Relaxed crystal structures

TbSBr (P21/c), relaxed in r2SCAN+rVV10:
{"group": "P2_1/c", "cell": {"a": 6.724, "b": 6.881, "c": 6.762, "beta": 99.12}, "sites": [["Tb", "4e", 0.1795, 0.0376, 0.2907], ["S", "4e", 0.0588, 0.7386, 0.5076], ["Br", "4e", 0.4171, 0.1195, 0.7094]]}

TbOF (P21/c), relaxed in r2SCAN+rVV10:
{"group": "P2_1/c", "cell": {"a": 5.618, "b": 5.506, "c": 5.6, "beta": 99.5}, "sites": [["Tb", "4e", 0.1967, 0.0251, 0.2855], ["O", "4e", 0.0353, 0.7481, 0.5099], ["F", "4e", 0.4484, 0.1907, 0.6382]]}

TbSCl (P21/c), relaxed in r2SCAN+rVV10:
{"group": "P2_1/c", "cell": {"a": 6.588, "b": 6.682, "c": 6.784, "beta": 100.57}, "sites": [["Tb", "4e", 0.1888, 0.0452, 0.2931], ["S", "4e", 0.0663, 0.7415, 0.5115], ["Cl", "4e", 0.4342, 0.1585, 0.6684]]}

DySCl (P21/c), relaxed in r2SCAN+rVV10:
{"group": "P2_1/c", "cell": {"a": 6.552, "b": 6.645, "c": 6.753, "beta": 100.53}, "sites": [["Dy", "4e", 0.1885, 0.0456, 0.2934], ["S", "4e", 0.0668, 0.7412, 0.5114], ["Cl", "4e", 0.4339, 0.1582, 0.6684]]}

LuOF (P21/c), relaxed in r2SCAN+rVV10:
{"group": "P2_1/c", "cell": {"a": 5.445, "b": 5.38, "c": 5.472, "beta": 99.75}, "sites": [["Lu", "4e", 0.1938, 0.0266, 0.2864], ["O", "4e", 0.0406, 0.747, 0.5106], ["F", "4e", 0.4439, 0.1777, 0.6524]]}

AcSeBr (P21/c), relaxed in r2SCAN+rVV10:
{"group": "P2_1/c", "cell": {"a": 7.599, "b": 7.442, "c": 7.713, "beta": 102.27}, "sites": [["Ac", "4e", 0.1922, 0.041, 0.292], ["Se", "4e", 0.0552, 0.7487, 0.5127], ["Br", "4e", 0.4605, 0.216, 0.6253]]}
